Relaxed structures from a DFT study of Se on Si's site next to interstitial O in Si (Fd-3m)

They can include metastable forms, forms that only their symmetry keeps from distorting, and reference structures, such as a clean host or a free molecule. Many lattices were held, and may come from another functional. Learned potentials proposed many of the starting structures, and made any amorphous part.

A supercell with the defect (1 O, 1 Se and 215 Si atoms, charge +1, net moment 1 μB), relaxed in r2SCAN:
217
Lattice="16.3327 0 0 0 0 16.3327 0 -16.3327 0" pbc="T T T"
Si 6.117 -15.652 0.686
Si 0.684 -15.646 0.69
Si 11.557 -15.648 0.699
Si 3.402 -12.935 0.683
Si 8.84 -12.927 0.686
Si 14.286 -12.913 0.703
Si 0.684 -10.204 0.685
Si 6.124 -10.208 0.68
Si 11.565 -10.203 0.685
Si 3.408 -7.488 0.673
Si 8.848 -7.485 0.679
Si 14.289 -7.486 0.686
Si 0.682 -4.765 0.682
Si 6.132 -4.767 0.673
Si 11.569 -4.763 0.678
Si 3.412 -2.042 0.689
Si 8.834 -2.043 0.693
Si 14.29 -2.039 0.69
Si 4.759 -14.293 2.048
Si 15.651 -14.286 2.047
Si 2.042 -11.575 2.041
Si 7.482 -11.567 2.045
Si 15.652 -8.859 2.035
Si 4.766 -8.848 2.039
Si 10.207 -8.843 2.043
Si 2.048 -6.133 2.032
Si 7.49 -6.125 2.038
Si 12.93 -6.12 2.041
Si 4.779 -3.406 2.034
Si 10.212 -3.4 2.039
Si 15.655 -3.405 2.042
Si 2.046 -0.68 2.043
Si 7.483 -0.677 2.044
Si 12.927 -0.677 2.047
Si 10.198 -14.285 2.053
Si 12.922 -11.559 2.055
Si 3.399 -15.656 3.411
Si 8.842 -15.653 3.41
Si 14.292 -15.652 3.404
Si 0.68 -12.932 3.408
Si 6.124 -12.934 3.404
Si 11.565 -12.928 3.41
Si 3.409 -10.219 3.397
Si 8.847 -10.208 3.403
Si 14.29 -10.208 3.41
Si 0.691 -7.515 3.376
Si 6.132 -7.491 3.396
Si 11.571 -7.484 3.401
Si 3.421 -4.775 3.384
Si 8.856 -4.767 3.396
Si 14.294 -4.766 3.402
Si 0.687 -2.046 3.399
Si 6.135 -2.047 3.394
Si 11.57 -2.043 3.406
Si 15.655 -6.173 4.716
Si 2.062 -3.418 4.735
Si 4.782 -0.686 4.747
Si 2.035 -14.295 4.775
Si 7.481 -14.292 4.769
Si 12.931 -14.292 4.765
Si 4.765 -11.576 4.764
Si 10.205 -11.568 4.767
Si 15.652 -11.572 4.768
Si 2.049 -8.863 4.753
Si 7.49 -8.849 4.762
Si 12.929 -8.845 4.763
Si 4.775 -6.132 4.756
Si 10.215 -6.124 4.762
Si 7.496 -3.405 4.75
Si 12.935 -3.4 4.765
Si 10.209 -0.681 4.764
Si 15.659 -0.682 4.756
Si 0.721 -4.852 6.036
Si 0.676 -15.667 6.135
Si 6.118 -15.654 6.128
Si 11.573 -15.655 6.125
Si 3.399 -12.933 6.129
Si 8.846 -12.934 6.125
Si 14.288 -12.934 6.13
Si 0.682 -10.211 6.124
Si 6.132 -10.219 6.12
Si 11.569 -10.206 6.122
Si 3.422 -7.513 6.107
Si 8.855 -7.488 6.12
Si 14.294 -7.49 6.12
Si 6.146 -4.774 6.109
Si 11.573 -4.76 6.125
Si 3.439 -2.065 6.09
Si 8.84 -2.04 6.116
Si 14.315 -2.049 6.121
Si 15.699 -3.506 7.356
Si 2.091 -0.699 7.439
Si 4.754 -14.294 7.493
Si 10.209 -14.291 7.486
Si 15.653 -14.291 7.502
Si 2.041 -11.569 7.487
Si 7.488 -11.574 7.487
Si 12.928 -11.562 7.485
Si 4.776 -8.863 7.481
Si 10.212 -8.846 7.484
Si 15.654 -8.848 7.481
Si 2.066 -6.159 7.463
Si 7.497 -6.131 7.481
Si 12.933 -6.122 7.484
Si 4.793 -3.417 7.468
Si 10.196 -3.404 7.473
Si 7.485 -0.679 7.482
Si 12.939 -0.687 7.485
Si 0.884 -2.301 8.642
Si 8.837 -15.644 8.843
Si 6.119 -12.93 8.847
Si 11.526 -12.885 8.843
Si 3.404 -10.211 8.846
Si 8.842 -10.203 8.844
Si 14.288 -10.202 8.845
Si 0.692 -7.494 8.836
Si 6.152 -7.513 8.838
Si 11.573 -7.484 8.845
Si 3.49 -4.85 8.809
Si 8.847 -4.762 8.845
Si 14.338 -4.768 8.815
Si 6.129 -2.045 8.841
Si 11.537 -2.016 8.823
Si 3.395 -15.666 8.853
Si 14.173 -15.551 8.857
Si 0.672 -12.921 8.854
O 16.155 -1.618 9.682
Si 12.824 -3.49 10.074
Si 2.026 -14.291 10.207
Si 7.479 -14.285 10.209
Si 12.863 -14.203 10.235
Si 4.76 -11.57 10.209
Si 15.648 -11.555 10.211
Si 10.185 -11.544 10.218
Si 7.493 -8.857 10.209
Si 2.046 -8.849 10.206
Si 12.929 -8.843 10.207
Si 4.811 -6.172 10.207
Si 10.205 -6.127 10.201
Si 15.663 -6.134 10.197
Si 2.169 -3.505 10.164
Si 7.485 -3.403 10.205
Si 4.772 -0.682 10.203
Si 10.189 -0.67 10.21
Si 15.448 -0.378 10.411
Si 0.713 -4.77 11.523
Si 3.408 -2.048 11.546
Si 6.123 -15.65 11.569
Si 11.514 -15.601 11.564
Si 3.397 -12.934 11.572
Si 8.824 -12.912 11.573
Si 14.275 -12.888 11.586
Si 0.681 -10.202 11.571
Si 6.117 -10.206 11.571
Si 11.559 -10.193 11.573
Si 3.407 -7.491 11.567
Si 8.841 -7.484 11.57
Si 14.295 -7.485 11.564
Si 6.125 -4.765 11.567
Si 11.56 -4.773 11.578
Si 8.836 -2.037 11.57
Si 0.674 -15.556 11.686
Se 14.14 -1.971 11.722
Si 4.762 -14.291 12.929
Si 2.04 -11.563 12.932
Si 7.472 -11.559 12.937
Si 12.913 -11.543 12.947
Si 4.763 -8.845 12.932
Si 10.202 -8.837 12.934
Si 15.652 -8.843 12.931
Si 2.044 -6.123 12.928
Si 7.485 -6.12 12.929
Si 12.935 -6.126 12.925
Si 4.762 -3.399 12.927
Si 10.203 -3.393 12.926
Si 2.045 -0.689 12.924
Si 7.479 -0.676 12.933
Si 10.17 -14.264 12.951
Si 15.625 -14.207 12.995
Si 15.789 -3.495 13.039
Si 12.768 -0.516 13.091
Si 3.403 -15.655 14.288
Si 8.827 -15.647 14.303
Si 14.296 -15.603 14.346
Si 0.683 -12.887 14.333
Si 6.116 -12.927 14.295
Si 11.557 -12.918 14.3
Si 3.404 -10.207 14.292
Si 8.841 -10.203 14.293
Si 14.286 -10.193 14.301
Si 0.681 -7.485 14.287
Si 6.125 -7.484 14.289
Si 11.566 -7.48 14.293
Si 3.402 -4.76 14.287
Si 8.848 -4.762 14.29
Si 14.283 -4.774 14.301
Si 0.706 -2.018 14.325
Si 6.121 -2.042 14.291
Si 11.521 -2.046 14.339
Si 2.042 -8.846 15.649
Si 4.766 -6.123 15.646
Si 7.488 -3.4 15.648
Si 2.041 -14.292 15.652
Si 7.472 -14.285 15.661
Si 12.908 -14.264 15.687
Si 4.759 -11.568 15.656
Si 10.199 -11.56 15.66
Si 15.642 -11.546 15.675
Si 7.483 -8.843 15.653
Si 12.925 -8.837 15.658
Si 10.208 -6.12 15.651
Si 15.658 -6.129 15.656
Si 2.054 -3.407 15.666
Si 12.933 -3.395 15.656
Si 4.763 -0.681 15.653
Si 10.179 -0.665 15.68
Si 15.649 -0.672 15.67

A supercell with the defect (1 O, 1 Se and 63 Si atoms, charge +1, net moment 1 μB), relaxed in r2SCAN:
65
Lattice="10.8884 0 0 0 0 10.8885 0 -10.8885 0" pbc="T T T"
Si 6.156 -4.753 0.638
Si 0.637 -10.156 0.677
Si 8.82 -7.491 0.692
Si 3.397 -7.441 0.684
Si 0.666 -4.764 0.691
Si 8.848 -2.035 0.656
Si 6.111 -10.131 0.786
Se 3.236 -1.999 0.853
Si 2.034 -6.105 2.049
Si 7.475 -6.11 2.037
Si 10.204 -3.381 2.031
Si 7.488 -0.688 2.033
Si 4.738 -8.774 2.081
Si 10.179 -8.83 2.062
Si 4.897 -3.484 2.145
Si 1.878 -0.512 2.205
Si 3.406 -10.155 3.445
Si 8.838 -10.221 3.411
Si 0.675 -7.479 3.407
Si 6.133 -7.475 3.414
Si 3.393 -4.769 3.419
Si 8.855 -4.76 3.386
Si 0.641 -2.052 3.443
Si 6.152 -2.021 3.428
Si 7.481 -8.855 4.766
Si 2.022 -8.829 4.792
Si 4.757 -6.16 4.752
Si 10.21 -6.116 4.759
Si 2.053 -3.383 4.768
Si 7.505 -3.411 4.75
Si 4.767 -0.665 4.762
Si 10.197 -0.682 4.778
Si 0.677 -10.221 6.135
Si 6.123 -10.215 6.139
Si 8.861 -7.507 6.111
Si 0.697 -4.762 6.115
Si 6.161 -4.841 6.052
Si 8.861 -2.064 6.114
Si 3.429 -2.037 6.124
Si 3.393 -7.493 6.153
Si 4.808 -3.492 7.358
Si 7.526 -0.688 7.448
Si 4.77 -8.851 7.508
Si 10.209 -8.855 7.49
Si 7.507 -6.155 7.467
Si 2.045 -6.109 7.495
Si 10.225 -3.412 7.47
Si 2.054 -0.688 7.485
Si 6.329 -2.297 8.642
Si 8.833 -10.211 8.849
Si 0.666 -7.47 8.838
Si 6.124 -7.479 8.846
Si 8.918 -4.838 8.815
Si 3.443 -4.749 8.814
Si 0.656 -2.018 8.821
Si 3.293 -10.126 8.863
O 5.259 -1.644 9.686
Si 1.942 -3.477 10.078
Si 1.996 -8.771 10.233
Si 7.464 -8.848 10.202
Si 10.22 -6.156 10.217
Si 4.771 -6.106 10.197
Si 7.61 -3.488 10.167
Si 10.207 -0.663 10.203
Si 4.547 -0.415 10.422

A supercell with the defect (1 O, 1 Se and 63 Si atoms, charge +1, net moment 1 μB), relaxed in HSE06:
65
Lattice="10.8884 0 0 0 0 10.8885 0 -10.8885 0" pbc="T T T"
Si 6.155 -4.755 0.641
Si 0.637 -10.159 0.676
Si 8.82 -7.493 0.692
Si 3.396 -7.441 0.688
Si 0.666 -4.766 0.691
Si 8.847 -2.037 0.659
Si 6.111 -10.131 0.793
Se 3.244 -2.007 0.844
Si 7.476 -6.111 2.038
Si 10.204 -3.383 2.032
Si 7.489 -0.688 2.037
Si 4.738 -8.774 2.084
Si 10.18 -8.832 2.062
Si 2.033 -6.104 2.051
Si 4.892 -3.479 2.143
Si 1.887 -0.519 2.197
Si 3.41 -10.16 3.445
Si 8.838 -10.221 3.412
Si 0.675 -7.482 3.408
Si 6.133 -7.474 3.417
Si 3.391 -4.767 3.421
Si 8.855 -4.764 3.387
Si 0.645 -2.054 3.44
Si 6.152 -2.021 3.43
Si 7.506 -3.414 4.749
Si 7.48 -8.856 4.767
Si 2.023 -8.832 4.79
Si 4.756 -6.159 4.751
Si 10.211 -6.119 4.761
Si 2.052 -3.383 4.771
Si 4.769 -0.667 4.765
Si 10.202 -0.681 4.773
Si 0.677 -10.222 6.135
Si 6.124 -10.217 6.141
Si 8.86 -7.509 6.114
Si 0.697 -4.765 6.117
Si 6.16 -4.843 6.052
Si 8.868 -2.066 6.108
Si 3.428 -2.039 6.127
Si 3.393 -7.495 6.152
Si 4.809 -3.494 7.36
Si 7.535 -0.691 7.44
Si 4.769 -8.852 7.509
Si 10.209 -8.856 7.491
Si 7.506 -6.156 7.469
Si 2.046 -6.111 7.496
Si 10.226 -3.413 7.471
Si 2.053 -0.686 7.487
Si 6.329 -2.292 8.636
Si 8.833 -10.214 8.848
Si 0.661 -7.466 8.839
Si 6.124 -7.481 8.848
Si 3.444 -4.753 8.814
Si 8.913 -4.833 8.816
Si 0.656 -2.018 8.822
Si 3.283 -10.117 8.866
O 5.259 -1.604 9.651
Si 1.945 -3.475 10.082
Si 7.464 -8.851 10.203
Si 1.989 -8.764 10.236
Si 10.216 -6.152 10.218
Si 4.771 -6.109 10.2
Si 7.603 -3.484 10.169
Si 10.206 -0.665 10.204
Si 4.543 -0.406 10.422

A supercell with the defect (1 O, 1 Se and 63 Si atoms, charge +1, net moment 1 μB), relaxed in PBEsol:
65
Lattice="10.8884 0 0 0 0 10.8885 0 -10.8885 0" pbc="T T T"
Si 6.155 -4.745 0.633
Si 0.638 -10.153 0.673
Si 8.814 -7.487 0.697
Si 3.399 -7.436 0.681
Si 0.667 -4.766 0.696
Si 8.852 -2.034 0.654
Si 6.117 -10.132 0.782
Se 3.224 -2.003 0.864
Si 7.468 -6.1 2.038
Si 10.202 -3.38 2.031
Si 7.491 -0.689 2.03
Si 4.738 -8.773 2.074
Si 10.178 -8.831 2.062
Si 2.032 -6.109 2.051
Si 4.881 -3.475 2.135
Si 1.863 -0.504 2.22
Si 3.41 -10.151 3.443
Si 8.839 -10.226 3.41
Si 0.673 -7.482 3.408
Si 6.134 -7.477 3.411
Si 3.388 -4.768 3.419
Si 8.853 -4.758 3.386
Si 6.148 -2.017 3.423
Si 0.634 -2.058 3.451
Si 4.753 -6.164 4.747
Si 7.501 -3.407 4.748
Si 7.483 -8.856 4.761
Si 2.021 -8.829 4.792
Si 10.211 -6.114 4.759
Si 2.053 -3.382 4.77
Si 4.769 -0.661 4.759
Si 10.191 -0.685 4.784
Si 6.164 -4.848 6.044
Si 0.678 -10.226 6.134
Si 6.123 -10.21 6.135
Si 8.864 -7.51 6.108
Si 0.696 -4.76 6.117
Si 8.852 -2.063 6.124
Si 3.431 -2.035 6.12
Si 3.387 -7.489 6.158
Si 4.81 -3.492 7.348
Si 10.213 -8.856 7.488
Si 4.773 -8.848 7.504
Si 7.51 -6.156 7.463
Si 2.045 -6.1 7.503
Si 10.226 -3.41 7.474
Si 2.057 -0.689 7.483
Si 7.519 -0.677 7.454
Si 6.334 -2.303 8.638
Si 8.836 -10.206 8.848
Si 0.67 -7.473 8.836
Si 6.127 -7.476 8.842
Si 8.926 -4.846 8.811
Si 3.45 -4.742 8.814
Si 0.661 -2.015 8.824
Si 3.299 -10.128 8.857
O 5.242 -1.698 9.712
Si 1.951 -3.471 10.093
Si 2.003 -8.771 10.232
Si 7.466 -8.844 10.199
Si 10.225 -6.161 10.221
Si 4.775 -6.105 10.193
Si 7.621 -3.491 10.165
Si 10.21 -0.66 10.201
Si 4.547 -0.424 10.424

A supercell with the defect (1 O, 1 Se and 63 Si atoms, charge +1, net moment 1 μB), relaxed in RPBE:
65
Lattice="10.8884 0 0 0 0 10.8885 0 -10.8885 0" pbc="T T T"
Si 6.157 -4.748 0.634
Si 0.636 -10.152 0.673
Si 8.815 -7.489 0.696
Si 3.399 -7.437 0.682
Si 0.666 -4.766 0.694
Si 8.851 -2.035 0.654
Si 6.118 -10.127 0.787
Se 3.224 -2.006 0.864
Si 7.47 -6.104 2.038
Si 10.202 -3.381 2.03
Si 7.49 -0.689 2.031
Si 4.738 -8.771 2.078
Si 10.178 -8.83 2.062
Si 2.032 -6.108 2.051
Si 4.888 -3.482 2.14
Si 1.862 -0.501 2.22
Si 3.409 -10.151 3.445
Si 8.838 -10.224 3.41
Si 0.674 -7.482 3.407
Si 6.133 -7.474 3.413
Si 3.39 -4.77 3.42
Si 8.854 -4.76 3.385
Si 0.635 -2.056 3.448
Si 6.15 -2.019 3.424
Si 7.503 -3.41 4.748
Si 7.482 -8.856 4.761
Si 2.02 -8.829 4.793
Si 4.753 -6.164 4.752
Si 10.211 -6.115 4.759
Si 2.052 -3.382 4.769
Si 4.768 -0.663 4.759
Si 10.193 -0.683 4.782
Si 6.164 -4.846 6.046
Si 0.677 -10.224 6.135
Si 6.123 -10.212 6.135
Si 8.863 -7.509 6.108
Si 0.697 -4.761 6.116
Si 8.857 -2.065 6.119
Si 3.43 -2.036 6.12
Si 3.388 -7.492 6.158
Si 4.81 -3.493 7.349
Si 7.525 -0.679 7.447
Si 10.211 -8.855 7.489
Si 4.772 -8.85 7.506
Si 7.51 -6.157 7.464
Si 2.045 -6.103 7.501
Si 10.227 -3.411 7.472
Si 2.056 -0.689 7.484
Si 6.339 -2.302 8.633
Si 8.835 -10.208 8.848
Si 0.667 -7.471 8.837
Si 6.126 -7.478 8.844
Si 8.925 -4.844 8.811
Si 3.449 -4.745 8.813
Si 0.66 -2.016 8.823
Si 3.295 -10.124 8.858
O 5.251 -1.675 9.705
Si 1.947 -3.477 10.086
Si 2 -8.769 10.233
Si 7.466 -8.846 10.2
Si 10.222 -6.16 10.222
Si 4.774 -6.106 10.195
Si 7.619 -3.492 10.165
Si 10.209 -0.661 10.201
Si 4.545 -0.411 10.428
